Relaxed structures: BaYCu2Ga2

A uniaxial stress strained BaYCu2Ga2 along [1-100]. Positive strain is tensile. The atoms and the rest of the lattice relaxed, so that the only stress is the imposed one.

BaYCu2Ga2 (P-3m1), relaxed in PBEsol (VASP):
{"group": "P-3m1", "cell": {"a": 4.452, "c": 7.698}, "sites": [["Ba", "1a", 0, 0, 0], ["Cu", "2d", "1/3", "2/3", 0.3212], ["Ga", "2d", "1/3", "2/3", 0.6868], ["Y", "1b", 0, 0, 0.5]]}

BaYCu2Ga2 (P-3m1), -2.4% uniaxial strain along [1-100], relaxed in r2SCAN (VASP):
{"group": "C2/m", "cell": {"a": 7.596, "b": 4.531, "c": 7.88, "beta": 90.17}, "sites": [["Ba", "2a", 0, 0, 0], ["Cu", "4i", 0.1674, 0.5, 0.6794], ["Ga", "4i", 0.1637, 0.5, 0.3126], ["Y", "2c", 0, 0, 0.5]]}

BaYCu2Ga2 (P-3m1), -2.4% uniaxial strain along [1-100], relaxed in PBEsol (VASP):
{"group": "C2/m", "cell": {"a": 7.525, "b": 4.493, "c": 7.745, "beta": 90.4}, "sites": [["Ba", "2a", 0, 0, 0], ["Cu", "4i", 0.1687, 0.5, 0.6809], ["Ga", "4i", 0.1634, 0.5, 0.3115], ["Y", "2c", 0, 0, 0.5]]}

BaYCu2Ga2 (P-3m1), -1.2% uniaxial strain along [1-100], relaxed in r2SCAN (VASP):
{"group": "C2/m", "cell": {"a": 7.689, "b": 4.514, "c": 7.852, "beta": 90.02}, "sites": [["Ba", "2a", 0, 0, 0], ["Cu", "4i", 0.1667, 0.5, 0.3225], ["Ga", "4i", 0.1652, 0.5, 0.6863], ["Y", "2c", 0, 0, 0.5]]}

BaYCu2Ga2 (P-3m1), -1.2% uniaxial strain along [1-100], relaxed in PBEsol (VASP):
{"group": "C2/m", "cell": {"a": 7.618, "b": 4.474, "c": 7.718, "beta": 90.15}, "sites": [["Ba", "2a", 0, 0, 0], ["Cu", "4i", 0.1674, 0.5, 0.6798], ["Ga", "4i", 0.1651, 0.5, 0.3125], ["Y", "2c", 0, 0, 0.5]]}

BaYCu2Ga2 (P-3m1), +1.2% uniaxial strain along [1-100], relaxed in r2SCAN (VASP):
{"group": "C2/m", "cell": {"a": 7.876, "b": 4.467, "c": 7.823, "beta": 90.01}, "sites": [["Ba", "2a", 0, 0, 0], ["Cu", "4i", 0.1668, 0.5, 0.6756], ["Ga", "4i", 0.1684, 0.5, 0.3148], ["Y", "2c", 0, 0, 0.5]]}

BaYCu2Ga2 (P-3m1), +1.2% uniaxial strain along [1-100], relaxed in PBEsol (VASP):
{"group": "C2/m", "cell": {"a": 7.803, "b": 4.424, "c": 7.686, "beta": 90.08}, "sites": [["Ba", "2a", 0, 0, 0], ["Cu", "4i", 0.1663, 0.5, 0.3218], ["Ga", "4i", 0.1683, 0.5, 0.6864], ["Y", "2c", 0, 0, 0.5]]}

BaYCu2Ga2 (P-3m1), +2.4% uniaxial strain along [1-100], relaxed in r2SCAN (VASP):
{"group": "C2/m", "cell": {"a": 7.969, "b": 4.439, "c": 7.815, "beta": 90.02}, "sites": [["Ba", "2a", 0, 0, 0], ["Cu", "4i", 0.1677, 0.5, 0.6751], ["Ga", "4i", 0.17, 0.5, 0.315], ["Y", "2c", 0, 0, 0.5]]}

BaYCu2Ga2 (P-3m1), +2.4% uniaxial strain along [1-100], relaxed in PBEsol (VASP):
{"group": "C2/m", "cell": {"a": 7.895, "b": 4.397, "c": 7.677, "beta": 90.09}, "sites": [["Ba", "2a", 0, 0, 0], ["Cu", "4i", 0.1663, 0.5, 0.3221], ["Ga", "4i", 0.17, 0.5, 0.6862], ["Y", "2c", 0, 0, 0.5]]}

BaYCu2Ga2 (P-3m1), +2.4% uniaxial strain along [1-100], other dimensions held, relaxed in r2SCAN (VASP):
{"group": "C2/m", "cell": {"a": 7.969, "b": 4.493, "c": 7.834, "beta": 90.0}, "sites": [["Ba", "2a", 0, 0, 0], ["Cu", "4i", 0.1676, 0.5, 0.6742], ["Ga", "4i", 0.1692, 0.5, 0.3162], ["Y", "2c", 0, 0, 0.5]]}

BaYCu2Ga2 (P-3m1), +2.4% uniaxial strain along [1-100], other dimensions held, relaxed in PBEsol (VASP):
{"group": "C2/m", "cell": {"a": 7.895, "b": 4.452, "c": 7.698, "beta": 90.0}, "sites": [["Ba", "2a", 0, 0, 0], ["Cu", "4i", 0.1668, 0.5, 0.676], ["Ga", "4i", 0.1689, 0.5, 0.3152], ["Y", "2c", 0, 0, 0.5]]}
